Relaxed structures: I4/mmm In(101) on Pnma IrGe(001)

10 cells of In(101) on 5 of IrGe(001), with [1-5-1] along [120]; the film is strained by +3.2% and +0.4% in the plane and −2.9% along its normal. The learned potential PET-MAD placed the film on the substrate, for up to three pairs of terminations. DFT then relaxed up to 6 Å on each side of the interface, with the rest of the substrate held and the rest of the film rigid, and the same atoms of each slab alone.

The interface (Ge40In50Ir40), relaxed in r2SCAN+rVV10:
130
Lattice="-7.1016 5.5598 0 -3.5508 -11.1195 0 0 0 38.4" pbc="T T F"
Ge -9.763 -3.895 7.258
Ge -6.212 -3.895 7.258
Ge -2.662 -3.895 7.258
Ge -6.212 1.665 7.258
Ge -2.662 1.665 7.258
Ir -7.991 -5.538 7.963
Ir -4.441 -5.538 7.963
Ir -7.991 0.021 7.963
Ir -4.441 0.021 7.963
Ir -0.89 0.022 7.963
Ir -4.438 -8.296 8.4
Ir -7.989 -2.737 8.4
Ir -4.438 -2.736 8.4
Ir -0.887 -2.736 8.4
Ir -4.438 2.823 8.4
Ge -6.214 -6.641 9.224
Ge -2.663 -6.641 9.224
Ge -6.214 -1.081 9.224
Ge -2.663 -1.081 9.224
Ge -6.214 4.479 9.224
Ge -4.439 -10.025 10.198
Ge -7.99 -4.465 10.198
Ge -4.439 -4.465 10.198
Ge -7.99 1.095 10.198
Ge -4.439 1.095 10.198
Ir -6.216 -8.337 11.009
Ir -2.665 -8.337 11.009
Ir -6.216 -2.777 11.009
Ir -2.665 -2.777 11.009
Ir -6.216 2.783 11.009
Ir -9.765 -5.554 11.527
Ir -6.215 -5.554 11.527
Ir -2.664 -5.554 11.527
Ir -6.215 0.006 11.527
Ir -2.664 0.006 11.527
Ge -7.989 -7.277 12.359
Ge -4.439 -7.277 12.359
Ge -7.989 -1.718 12.359
Ge -4.439 -1.718 12.359
Ge -0.888 -1.718 12.359
Ge -9.765 -3.842 13.331
Ge -6.214 -3.842 13.331
Ge -2.663 -3.842 13.331
Ge -6.214 1.718 13.331
Ge -2.663 1.718 13.331
Ir -4.45 -0.005 14.114
Ir -7.98 -5.56 14.165
Ir -4.426 -5.574 14.177
Ir -8.012 -0.001 14.178
Ir -0.871 0 14.169
Ir -4.432 2.779 14.646
Ir -4.446 -8.342 14.679
Ir -8.002 -2.801 14.682
Ir -4.444 -2.785 14.674
Ir -7.987 2.758 14.697
Ge -2.66 -1.106 15.418
Ge -6.213 -6.661 15.499
Ge -2.652 -6.664 15.527
Ge -6.234 -1.121 15.45
Ge -6.207 4.435 15.451
Ge -4.425 1.035 16.352
Ge -4.504 -9.934 16.504
Ge -7.925 -4.558 16.469
Ge -4.5 -4.427 16.451
Ge -7.998 1.052 16.521
Ir -2.701 -2.817 17.232
Ir -6.424 -8.383 17.317
Ir -6.341 -2.786 17.322
Ir -6.034 2.762 17.308
Ir -9.584 -2.823 17.358
Ir -9.828 -5.548 17.707
Ir -2.712 -0.07 17.732
Ir -6.122 -0.012 17.744
Ir -2.801 -5.572 17.839
Ir -6.09 -5.614 17.879
Ge -0.853 -1.691 18.325
Ge -4.454 -7.489 18.39
Ge -4.482 -1.75 18.533
Ge -7.999 -1.381 18.637
Ge -8.015 -6.965 18.663
In -6.744 -3.818 19.846
In -6.251 1.598 19.841
In -3.015 1.582 19.832
In -2.395 -3.695 19.855
In -9.7 -4.035 19.95
In -4.474 -5.585 20.406
In -1.22 -0.647 20.888
In -4.396 -1.39 21.224
In -4.671 3.638 21.404
In -7.5 -1.045 21.454
In -4.574 -8.238 21.724
In -7.727 2.123 22.416
In -6.016 -3.851 22.824
In -8.976 -3.373 23.132
In -2.964 -5.951 23.232
In -5.189 0.829 23.243
In -2.213 0.802 23.527
In -6.468 4.918 23.454
In -6.453 -6.755 23.593
In -3.255 -2.787 23.586
In -3.951 -9.983 26.001
In -4.661 -6.648 26.001
In -7.857 -5.536 26.001
In -2.176 -4.424 26.001
In -5.371 -3.312 26.001
In -8.567 -2.2 26.001
In -2.886 -1.088 26.001
In -6.082 0.024 26.001
In -3.596 2.248 26.001
In -6.792 3.36 26.001
In -5.239 -8.496 28.554
In -2.753 -6.272 28.554
In -5.949 -5.16 28.554
In -9.145 -4.048 28.554
In -3.464 -2.937 28.554
In -6.659 -1.825 28.554
In -0.978 -0.713 28.554
In -4.174 0.399 28.554
In -7.369 1.511 28.554
In -4.884 3.735 28.554
In -3.33 -8.108 31.205
In -6.525 -6.996 31.205
In -9.721 -5.885 31.205
In -4.04 -4.773 31.205
In -7.236 -3.661 31.205
In -1.554 -2.549 31.205
In -4.75 -1.437 31.205
In -7.946 -0.325 31.205
In -2.264 0.787 31.205
In -5.46 1.899 31.205

The strained slab of I4/mmm In(101) alone (In50), relaxed in r2SCAN+rVV10:
50
Lattice="-7.1016 5.5598 0 -3.5508 -11.1195 0 0 0 24" pbc="T T F"
In -5.223 -8.518 6.775
In -2.737 -6.294 6.775
In -5.933 -5.182 6.775
In -9.129 -4.07 6.775
In -3.447 -2.958 6.775
In -6.643 -1.846 6.775
In -0.962 -0.734 6.775
In -4.157 0.378 6.775
In -7.353 1.49 6.775
In -4.867 3.714 6.775
In -3.309 -8.249 9.433
In -6.505 -7.137 9.433
In -9.7 -6.025 9.433
In -4.019 -4.913 9.433
In -7.215 -3.801 9.433
In -1.534 -2.689 9.433
In -4.729 -1.577 9.433
In -7.925 -0.465 9.433
In -2.244 0.647 9.433
In -5.439 1.759 9.433
In -3.92 -10.009 11.993
In -4.63 -6.673 11.993
In -7.826 -5.561 11.993
In -2.145 -4.449 11.993
In -5.34 -3.337 11.993
In -8.536 -2.225 11.993
In -2.855 -1.113 11.993
In -6.05 -0.001 11.993
In -3.565 2.223 11.993
In -6.761 3.335 11.993
In -5.208 -8.521 14.547
In -2.722 -6.298 14.547
In -5.918 -5.186 14.547
In -9.114 -4.074 14.547
In -3.432 -2.962 14.547
In -6.628 -1.85 14.547
In -0.947 -0.738 14.547
In -4.142 0.374 14.547
In -7.338 1.486 14.547
In -4.853 3.71 14.547
In -3.298 -8.134 17.198
In -6.494 -7.022 17.198
In -9.69 -5.91 17.198
In -4.008 -4.798 17.198
In -7.204 -3.686 17.198
In -1.523 -2.574 17.198
In -4.719 -1.462 17.198
In -7.914 -0.35 17.198
In -2.233 0.762 17.198
In -5.429 1.874 17.198
